Relaxed structures from a DFT study of the etch step *RuO3 + *F → RuO3F(g) (the Ru is an adatom, and takes F from the terrace) on Ru(0001) with 4.0 F per nm² on its terrace

They can include metastable forms and reference structures, such as a clean host or a free molecule. Learned potentials proposed many of the starting structures, and made any amorphous part.

A slab (F4O3Ru65), relaxed in r2SCAN+rVV10 with the first 32 atoms held:
72
Lattice="10.788 0 0 -5.394 9.3427 0 0 0 20" pbc="T T F"
Ru 0 1.557 6
Ru 2.697 1.557 6
Ru 5.394 1.557 6
Ru 8.091 1.557 6
Ru -1.348 3.893 6
Ru 1.349 3.893 6
Ru 4.046 3.893 6
Ru 6.743 3.893 6
Ru -2.697 6.229 6
Ru 0 6.229 6
Ru 2.697 6.229 6
Ru 5.394 6.229 6
Ru -4.045 8.564 6
Ru -1.348 8.564 6
Ru 1.349 8.564 6
Ru 4.046 8.564 6
Ru 1.349 0.779 8.126
Ru 4.045 0.779 8.126
Ru 6.743 0.779 8.126
Ru 9.44 0.779 8.126
Ru 0 3.114 8.126
Ru 2.697 3.114 8.126
Ru 5.394 3.114 8.126
Ru 8.091 3.114 8.126
Ru -1.348 5.45 8.126
Ru 1.349 5.45 8.126
Ru 4.046 5.45 8.126
Ru 6.743 5.45 8.126
Ru -2.697 7.786 8.126
Ru 0 7.786 8.126
Ru 2.697 7.786 8.126
Ru 5.394 7.786 8.126
Ru 8.096 1.543 10.247
Ru 2.693 1.579 10.248
Ru 1.346 3.891 10.243
Ru 6.727 3.9 10.243
Ru -0.006 1.57 10.284
Ru 5.389 1.559 10.252
Ru -1.331 3.895 10.272
Ru 4.033 3.887 10.3
Ru -2.703 6.237 10.254
Ru 0.008 6.225 10.281
Ru 2.681 6.221 10.251
Ru 5.398 6.225 10.251
Ru -4.056 8.561 10.252
Ru -1.337 8.558 10.252
Ru 1.342 8.562 10.276
Ru 4.044 8.575 10.252
Ru 1.353 0.735 12.285
Ru 4.023 0.747 12.284
Ru 6.731 0.798 12.3
Ru 9.443 0.76 12.292
Ru 5.429 3.084 12.296
Ru 8.069 3.085 12.261
Ru 6.792 5.447 12.296
Ru -1.419 5.487 12.302
Ru 4.075 5.5 12.286
Ru -2.689 7.834 12.278
Ru -0.003 7.794 12.297
Ru 2.72 7.787 12.289
Ru 5.35 7.771 12.289
Ru -0.105 3.052 12.39
Ru 2.801 3.058 12.393
Ru 1.336 5.563 12.38
F 6.655 2.321 13.938
F 4.114 6.978 13.94
F -2.719 9.31 13.93
F -2.74 5.139 13.988
Ru 1.339 3.897 14.317
O -0.21 2.972 14.379
O 2.908 3.012 14.379
O 1.316 5.7 14.371

A slab (F4O3Ru65), relaxed in r2SCAN+rVV10 with the first 32 atoms held:
72
Lattice="10.788 0 0 -5.394 9.3427 0 0 0 20" pbc="T T F"
Ru 0 1.557 6
Ru 2.697 1.557 6
Ru 5.394 1.557 6
Ru 8.091 1.557 6
Ru -1.348 3.893 6
Ru 1.349 3.893 6
Ru 4.046 3.893 6
Ru 6.743 3.893 6
Ru -2.697 6.229 6
Ru 0 6.229 6
Ru 2.697 6.229 6
Ru 5.394 6.229 6
Ru -4.045 8.564 6
Ru -1.348 8.564 6
Ru 1.349 8.564 6
Ru 4.046 8.564 6
Ru 1.349 0.779 8.126
Ru 4.045 0.779 8.126
Ru 6.743 0.779 8.126
Ru 9.44 0.779 8.126
Ru 0 3.114 8.126
Ru 2.697 3.114 8.126
Ru 5.394 3.114 8.126
Ru 8.091 3.114 8.126
Ru -1.348 5.45 8.126
Ru 1.349 5.45 8.126
Ru 4.046 5.45 8.126
Ru 6.743 5.45 8.126
Ru -2.697 7.786 8.126
Ru 0 7.786 8.126
Ru 2.697 7.786 8.126
Ru 5.394 7.786 8.126
Ru 5.392 1.567 10.241
Ru 1.353 3.891 10.243
Ru -2.71 6.232 10.24
Ru 2.68 6.223 10.248
Ru -1.358 8.57 10.243
Ru 4.034 8.57 10.24
Ru -0.002 1.575 10.254
Ru 2.695 1.571 10.302
Ru 8.089 1.562 10.275
Ru -1.344 3.884 10.276
Ru 4.031 3.882 10.281
Ru 6.745 3.888 10.263
Ru 0.008 6.219 10.265
Ru 5.399 6.225 10.256
Ru -4.037 8.569 10.268
Ru 1.356 8.569 10.258
Ru 1.309 0.743 12.299
Ru 4.097 0.771 12.293
Ru 6.713 0.79 12.301
Ru 9.472 0.765 12.292
Ru 5.422 3.138 12.294
Ru 8.06 3.124 12.3
Ru 6.737 5.405 12.277
Ru -1.423 5.491 12.291
Ru 4.072 5.49 12.295
Ru -2.666 7.739 12.293
Ru 0.007 7.816 12.266
Ru 2.746 7.76 12.291
Ru 5.395 7.792 12.266
Ru -0.108 3.072 12.374
Ru 2.81 3.051 12.408
Ru 1.338 5.563 12.373
F 5.372 0.08 13.935
F 0.012 0.164 13.946
F 3.865 6.911 13.947
F -1.767 6.811 13.986
Ru 1.332 3.902 14.311
O -0.246 3.03 14.361
O 2.895 3.007 14.404
O 1.309 5.703 14.351

A slab (F4O3Ru65), relaxed in r2SCAN+rVV10 with the first 32 atoms held:
72
Lattice="10.788 0 0 -5.394 9.3427 0 0 0 20" pbc="T T F"
Ru 0 1.557 6
Ru 2.697 1.557 6
Ru 5.394 1.557 6
Ru 8.091 1.557 6
Ru -1.348 3.893 6
Ru 1.349 3.893 6
Ru 4.046 3.893 6
Ru 6.743 3.893 6
Ru -2.697 6.229 6
Ru 0 6.229 6
Ru 2.697 6.229 6
Ru 5.394 6.229 6
Ru -4.045 8.564 6
Ru -1.348 8.564 6
Ru 1.349 8.564 6
Ru 4.046 8.564 6
Ru 1.349 0.779 8.126
Ru 4.045 0.779 8.126
Ru 6.743 0.779 8.126
Ru 9.44 0.779 8.126
Ru 0 3.114 8.126
Ru 2.697 3.114 8.126
Ru 5.394 3.114 8.126
Ru 8.091 3.114 8.126
Ru -1.348 5.45 8.126
Ru 1.349 5.45 8.126
Ru 4.046 5.45 8.126
Ru 6.743 5.45 8.126
Ru -2.697 7.786 8.126
Ru 0 7.786 8.126
Ru 2.697 7.786 8.126
Ru 5.394 7.786 8.126
Ru 5.38 1.567 10.233
Ru 1.35 3.892 10.246
Ru -2.704 6.234 10.221
Ru -4.038 8.566 10.242
Ru 1.354 8.554 10.24
Ru -0.004 1.573 10.253
Ru 2.698 1.577 10.305
Ru 8.098 1.561 10.275
Ru -1.338 3.882 10.283
Ru 4.024 3.884 10.274
Ru 6.735 3.896 10.253
Ru 0.012 6.215 10.284
Ru 2.685 6.221 10.266
Ru 5.383 6.223 10.271
Ru -1.358 8.572 10.251
Ru 4.033 8.561 10.251
Ru 1.319 0.728 12.285
Ru 4.086 0.747 12.295
Ru 9.466 0.738 12.291
Ru 6.727 0.752 12.262
Ru 5.441 3.127 12.307
Ru 8.035 3.109 12.305
Ru -1.42 5.486 12.28
Ru 4.067 5.477 12.294
Ru 6.758 5.477 12.278
Ru -2.702 7.744 12.279
Ru 0.007 7.826 12.281
Ru 2.715 7.766 12.287
Ru 5.362 7.815 12.285
Ru -0.117 3.057 12.385
Ru 2.819 3.054 12.41
Ru 1.354 5.568 12.389
F -2.674 6.275 13.946
F -5.36 9.325 13.939
F -0.113 9.286 13.94
F 6.728 2.895 13.997
Ru 1.332 3.885 14.314
O -0.236 2.996 14.369
O 2.897 2.995 14.4
O 1.346 5.688 14.386

A slab (F4O3Ru65), relaxed in r2SCAN+rVV10 with the first 32 atoms held:
72
Lattice="10.788 0 0 -5.394 9.3427 0 0 0 22.5" pbc="T T F"
Ru 0 1.557 6
Ru 2.697 1.557 6
Ru 5.394 1.557 6
Ru 8.091 1.557 6
Ru -1.348 3.893 6
Ru 1.349 3.893 6
Ru 4.046 3.893 6
Ru 6.743 3.893 6
Ru -2.697 6.229 6
Ru 0 6.229 6
Ru 2.697 6.229 6
Ru 5.394 6.229 6
Ru -4.045 8.564 6
Ru -1.348 8.564 6
Ru 1.349 8.564 6
Ru 4.046 8.564 6
Ru 1.349 0.779 8.126
Ru 4.045 0.779 8.126
Ru 6.743 0.779 8.126
Ru 9.44 0.779 8.126
Ru 0 3.114 8.126
Ru 2.697 3.114 8.126
Ru 5.394 3.114 8.126
Ru 8.091 3.114 8.126
Ru -1.348 5.45 8.126
Ru 1.349 5.45 8.126
Ru 4.046 5.45 8.126
Ru 6.743 5.45 8.126
Ru -2.697 7.786 8.126
Ru 0 7.786 8.126
Ru 2.697 7.786 8.126
Ru 5.394 7.786 8.126
Ru 8.096 1.543 10.247
Ru 2.693 1.58 10.248
Ru 1.345 3.891 10.243
Ru 6.727 3.9 10.244
Ru -0.007 1.571 10.284
Ru 5.389 1.559 10.252
Ru -1.331 3.894 10.273
Ru 4.032 3.887 10.301
Ru -2.704 6.236 10.253
Ru 0.008 6.225 10.28
Ru 2.682 6.221 10.251
Ru 5.398 6.224 10.25
Ru -4.056 8.561 10.252
Ru -1.337 8.558 10.252
Ru 1.341 8.562 10.276
Ru 4.043 8.576 10.252
Ru 1.354 0.735 12.285
Ru 4.022 0.746 12.285
Ru 6.732 0.798 12.3
Ru 9.442 0.76 12.292
Ru 5.429 3.085 12.296
Ru 8.069 3.083 12.261
Ru 6.792 5.447 12.296
Ru -1.419 5.488 12.302
Ru 4.075 5.499 12.286
Ru -2.689 7.832 12.277
Ru -0.004 7.795 12.296
Ru 2.721 7.787 12.289
Ru 5.349 7.77 12.288
Ru -0.105 3.053 12.391
Ru 2.8 3.059 12.395
Ru 1.337 5.563 12.378
F 6.66 2.321 13.937
F 4.113 6.98 13.94
F -2.716 9.311 13.93
F -2.742 5.152 13.99
Ru 1.34 3.897 14.317
O -0.207 2.97 14.38
O 2.906 3.005 14.38
O 1.321 5.701 14.368

A slab (F4O3Ru65, net moment 1 μB), relaxed in r2SCAN+rVV10 with the first 32 atoms held:
72
Lattice="10.788 0 0 -5.394 9.3427 0 0 0 22.5" pbc="T T F"
Ru 0 1.557 6
Ru 2.697 1.557 6
Ru 5.394 1.557 6
Ru 8.091 1.557 6
Ru -1.348 3.893 6
Ru 1.349 3.893 6
Ru 4.046 3.893 6
Ru 6.743 3.893 6
Ru -2.697 6.229 6
Ru 0 6.229 6
Ru 2.697 6.229 6
Ru 5.394 6.229 6
Ru -4.045 8.564 6
Ru -1.348 8.564 6
Ru 1.349 8.564 6
Ru 4.046 8.564 6
Ru 1.349 0.779 8.126
Ru 4.045 0.779 8.126
Ru 6.743 0.779 8.126
Ru 9.44 0.779 8.126
Ru 0 3.114 8.126
Ru 2.697 3.114 8.126
Ru 5.394 3.114 8.126
Ru 8.091 3.114 8.126
Ru -1.348 5.45 8.126
Ru 1.349 5.45 8.126
Ru 4.046 5.45 8.126
Ru 6.743 5.45 8.126
Ru -2.697 7.786 8.126
Ru 0 7.786 8.126
Ru 2.697 7.786 8.126
Ru 5.394 7.786 8.126
Ru 2.695 1.565 10.227
Ru 1.348 3.88 10.247
Ru 6.736 3.901 10.24
Ru -0.017 6.233 10.246
Ru 2.709 6.238 10.247
Ru -4.063 8.552 10.245
Ru -1.349 8.564 10.224
Ru 4.052 8.568 10.248
Ru 8.105 1.542 10.258
Ru -0.004 1.58 10.293
Ru 5.388 1.553 10.251
Ru -1.321 3.888 10.285
Ru 4.043 3.904 10.28
Ru -2.704 6.234 10.253
Ru 5.383 6.227 10.279
Ru 1.349 8.567 10.255
Ru 1.338 0.712 12.286
Ru 4.026 0.726 12.271
Ru 9.448 0.741 12.304
Ru 6.742 0.822 12.303
Ru 2.803 3.027 12.333
Ru 5.433 3.085 12.288
Ru 8.091 3.092 12.27
Ru -1.435 5.461 12.31
Ru 6.775 5.459 12.299
Ru 1.337 5.586 12.313
Ru -2.691 7.831 12.274
Ru 0.053 7.75 12.327
Ru 2.646 7.786 12.348
Ru 5.349 7.785 12.289
Ru -0.042 3.116 12.433
Ru 4.032 5.447 12.37
O 1.322 7.057 13.731
F 6.628 2.279 13.941
F -2.699 9.242 13.92
F -2.719 5.094 13.986
O 2.872 2.726 14.233
Ru 1.66 4.096 14.323
O -0.002 3.339 14.386
F 3.435 5.275 14.396

A slab (F3Ru64), relaxed in r2SCAN+rVV10 with the first 32 atoms held:
67
Lattice="10.788 0 0 -5.394 9.3427 0 0 0 22.5" pbc="T T F"
Ru 0 1.557 6
Ru 2.697 1.557 6
Ru 5.394 1.557 6
Ru 8.091 1.557 6
Ru -1.348 3.893 6
Ru 1.349 3.893 6
Ru 4.046 3.893 6
Ru 6.743 3.893 6
Ru -2.697 6.229 6
Ru 0 6.229 6
Ru 2.697 6.229 6
Ru 5.394 6.229 6
Ru -4.045 8.564 6
Ru -1.348 8.564 6
Ru 1.349 8.564 6
Ru 4.046 8.564 6
Ru 1.349 0.779 8.126
Ru 4.045 0.779 8.126
Ru 6.743 0.779 8.126
Ru 9.44 0.779 8.126
Ru 0 3.114 8.126
Ru 2.697 3.114 8.126
Ru 5.394 3.114 8.126
Ru 8.091 3.114 8.126
Ru -1.348 5.45 8.126
Ru 1.349 5.45 8.126
Ru 4.046 5.45 8.126
Ru 6.743 5.45 8.126
Ru -2.697 7.786 8.126
Ru 0 7.786 8.126
Ru 2.697 7.786 8.126
Ru 5.394 7.786 8.126
Ru 2.696 1.567 10.24
Ru 6.729 3.901 10.241
Ru -4.054 8.56 10.24
Ru -1.34 8.559 10.243
Ru 8.093 1.546 10.267
Ru -0.007 1.561 10.273
Ru 5.391 1.558 10.257
Ru -1.338 3.897 10.268
Ru 1.347 3.888 10.256
Ru 4.042 3.896 10.265
Ru -2.7 6.23 10.257
Ru -0.001 6.231 10.266
Ru 2.697 6.229 10.258
Ru 5.389 6.228 10.264
Ru 1.344 8.563 10.267
Ru 4.048 8.567 10.257
Ru 1.349 0.778 12.303
Ru 4.006 0.759 12.292
Ru 6.732 0.789 12.314
Ru 9.459 0.751 12.302
Ru 0.031 3.11 12.302
Ru 2.687 3.146 12.301
Ru 5.4 3.093 12.31
Ru 8.094 3.107 12.288
Ru -1.367 5.454 12.316
Ru 1.358 5.451 12.303
Ru 4.028 5.46 12.303
Ru 6.766 5.458 12.311
Ru -2.7 7.831 12.291
Ru 0.031 7.767 12.302
Ru 2.701 7.776 12.303
Ru 5.361 7.778 12.3
F 6.588 2.261 13.944
F -2.66 9.32 13.936
F -2.71 4.91 13.955

A slab (F4O3Ru65), relaxed in r2SCAN+rVV10 with the first 32 atoms held:
72
Lattice="10.788 0 0 -5.394 9.3427 0 0 0 22.5" pbc="T T F"
Ru 0 1.557 6
Ru 2.697 1.557 6
Ru 5.394 1.557 6
Ru 8.091 1.557 6
Ru -1.348 3.893 6
Ru 1.349 3.893 6
Ru 4.046 3.893 6
Ru 6.743 3.893 6
Ru -2.697 6.229 6
Ru 0 6.229 6
Ru 2.697 6.229 6
Ru 5.394 6.229 6
Ru -4.045 8.564 6
Ru -1.348 8.564 6
Ru 1.349 8.564 6
Ru 4.046 8.564 6
Ru 1.349 0.779 8.126
Ru 4.045 0.779 8.126
Ru 6.743 0.779 8.126
Ru 9.44 0.779 8.126
Ru 0 3.114 8.126
Ru 2.697 3.114 8.126
Ru 5.394 3.114 8.126
Ru 8.091 3.114 8.126
Ru -1.348 5.45 8.126
Ru 1.349 5.45 8.126
Ru 4.046 5.45 8.126
Ru 6.743 5.45 8.126
Ru -2.697 7.786 8.126
Ru 0 7.786 8.126
Ru 2.697 7.786 8.126
Ru 5.394 7.786 8.126
Ru 6.741 3.904 10.234
Ru -0.027 6.239 10.243
Ru 1.345 8.55 10.234
Ru -1.351 8.568 10.243
Ru 4.053 8.562 10.246
Ru 0.012 1.562 10.271
Ru 2.69 1.565 10.266
Ru 5.368 1.57 10.272
Ru 8.111 1.569 10.253
Ru -1.345 3.897 10.255
Ru 1.345 3.873 10.251
Ru 4.043 3.897 10.257
Ru -2.703 6.242 10.256
Ru 2.727 6.239 10.251
Ru 5.398 6.242 10.255
Ru -4.047 8.576 10.261
Ru 6.77 0.764 12.245
Ru 1.346 5.593 12.24
Ru 4.061 0.729 12.318
Ru 1.347 0.767 12.336
Ru 9.42 0.751 12.298
Ru 5.426 3.142 12.289
Ru 8.064 3.14 12.28
Ru 6.742 5.436 12.322
Ru -2.724 7.787 12.284
Ru -0.024 7.812 12.313
Ru 2.704 7.821 12.3
Ru 5.413 7.778 12.289
Ru -1.306 5.422 12.36
Ru 4.007 5.429 12.37
Ru -0.093 3.101 12.467
Ru 2.794 3.093 12.464
O 1.343 2.38 13.829
F 6.745 3.984 13.941
F 2.757 9.292 13.926
O -0.684 4.333 13.976
O 3.392 4.326 13.971
F -0.509 9.022 13.995
Ru 1.354 4.354 14.223
F 1.364 5.652 15.545

A slab (F4O3Ru65), relaxed in r2SCAN+rVV10 with the first 32 atoms held:
72
Lattice="10.788 0 0 -5.394 9.3427 0 0 0 22.5" pbc="T T F"
Ru 0 1.557 6
Ru 2.697 1.557 6
Ru 5.394 1.557 6
Ru 8.091 1.557 6
Ru -1.348 3.893 6
Ru 1.349 3.893 6
Ru 4.046 3.893 6
Ru 6.743 3.893 6
Ru -2.697 6.229 6
Ru 0 6.229 6
Ru 2.697 6.229 6
Ru 5.394 6.229 6
Ru -4.045 8.564 6
Ru -1.348 8.564 6
Ru 1.349 8.564 6
Ru 4.046 8.564 6
Ru 1.349 0.779 8.126
Ru 4.045 0.779 8.126
Ru 6.743 0.779 8.126
Ru 9.44 0.779 8.126
Ru 0 3.114 8.126
Ru 2.697 3.114 8.126
Ru 5.394 3.114 8.126
Ru 8.091 3.114 8.126
Ru -1.348 5.45 8.126
Ru 1.349 5.45 8.126
Ru 4.046 5.45 8.126
Ru 6.743 5.45 8.126
Ru -2.697 7.786 8.126
Ru 0 7.786 8.126
Ru 2.697 7.786 8.126
Ru 5.394 7.786 8.126
Ru 2.693 1.558 10.238
Ru -1.348 3.893 10.246
Ru 1.348 3.858 10.249
Ru 2.708 6.243 10.239
Ru -0.032 6.253 10.239
Ru -1.349 8.569 10.237
Ru 5.394 1.547 10.285
Ru 8.08 1.541 10.25
Ru -0.002 1.553 10.253
Ru 4.036 3.888 10.251
Ru 6.725 3.897 10.267
Ru -2.704 6.216 10.255
Ru 5.389 6.229 10.25
Ru -4.058 8.566 10.265
Ru 1.339 8.557 10.26
Ru 4.045 8.551 10.265
Ru 1.256 5.391 12.238
Ru 1.401 0.772 12.304
Ru 4.009 0.805 12.314
Ru 6.738 0.771 12.298
Ru 9.437 0.819 12.294
Ru -0.036 3.111 12.296
Ru 5.404 3.119 12.299
Ru 8.1 3.109 12.286
Ru 6.737 5.422 12.293
Ru -1.362 5.463 12.294
Ru -2.704 7.763 12.269
Ru 5.373 7.761 12.316
Ru 2.723 3.174 12.358
Ru 2.69 7.85 12.444
Ru 4.118 5.384 12.471
Ru 0.014 7.762 12.456
O 4.029 7.002 13.838
F -1.315 2.306 13.927
F -1.362 6.918 13.94
F 2.684 0.355 13.97
O 3.344 4.253 13.977
O 1.383 7.868 13.955
Ru 2.316 6.014 14.24
F 1.19 5.374 15.562

A slab (F4O3Ru65), relaxed in r2SCAN+rVV10 with the first 32 atoms held:
72
Lattice="10.788 0 0 -5.394 9.3427 0 0 0 22.5" pbc="T T F"
Ru 0 1.557 6
Ru 2.697 1.557 6
Ru 5.394 1.557 6
Ru 8.091 1.557 6
Ru -1.348 3.893 6
Ru 1.349 3.893 6
Ru 4.046 3.893 6
Ru 6.743 3.893 6
Ru -2.697 6.229 6
Ru 0 6.229 6
Ru 2.697 6.229 6
Ru 5.394 6.229 6
Ru -4.045 8.564 6
Ru -1.348 8.564 6
Ru 1.349 8.564 6
Ru 4.046 8.564 6
Ru 1.349 0.779 8.126
Ru 4.045 0.779 8.126
Ru 6.743 0.779 8.126
Ru 9.44 0.779 8.126
Ru 0 3.114 8.126
Ru 2.697 3.114 8.126
Ru 5.394 3.114 8.126
Ru 8.091 3.114 8.126
Ru -1.348 5.45 8.126
Ru 1.349 5.45 8.126
Ru 4.046 5.45 8.126
Ru 6.743 5.45 8.126
Ru -2.697 7.786 8.126
Ru 0 7.786 8.126
Ru 2.697 7.786 8.126
Ru 5.394 7.786 8.126
Ru -0.007 1.561 10.242
Ru 1.352 3.849 10.237
Ru -2.702 6.224 10.241
Ru 2.716 6.244 10.24
Ru -0.039 6.257 10.237
Ru -4.04 8.569 10.248
Ru 2.702 1.549 10.258
Ru 5.373 1.548 10.258
Ru 8.093 1.549 10.252
Ru -1.353 3.893 10.258
Ru 4.029 3.898 10.271
Ru 6.732 3.904 10.251
Ru 5.379 6.215 10.26
Ru -1.356 8.574 10.257
Ru 1.342 8.55 10.269
Ru 4.026 8.561 10.259
Ru 1.232 5.384 12.228
Ru 1.31 0.792 12.302
Ru 4.023 0.764 12.299
Ru 6.749 0.812 12.284
Ru 9.48 0.794 12.311
Ru -0.011 3.142 12.284
Ru 5.424 3.108 12.284
Ru 8.085 3.114 12.293
Ru -1.333 5.428 12.284
Ru 6.774 5.484 12.313
Ru -2.705 7.747 12.305
Ru 5.387 7.788 12.277
Ru 2.705 3.144 12.381
Ru 0.032 7.782 12.381
Ru 4.088 5.358 12.483
Ru 2.638 7.873 12.483
O 3.959 6.963 13.828
F 6.76 2.338 13.926
F 0.007 0.39 13.969
O 3.33 4.233 13.991
F -3.651 6.787 13.979
O 1.285 7.773 13.993
Ru 2.279 5.988 14.236
F 1.152 5.332 15.554
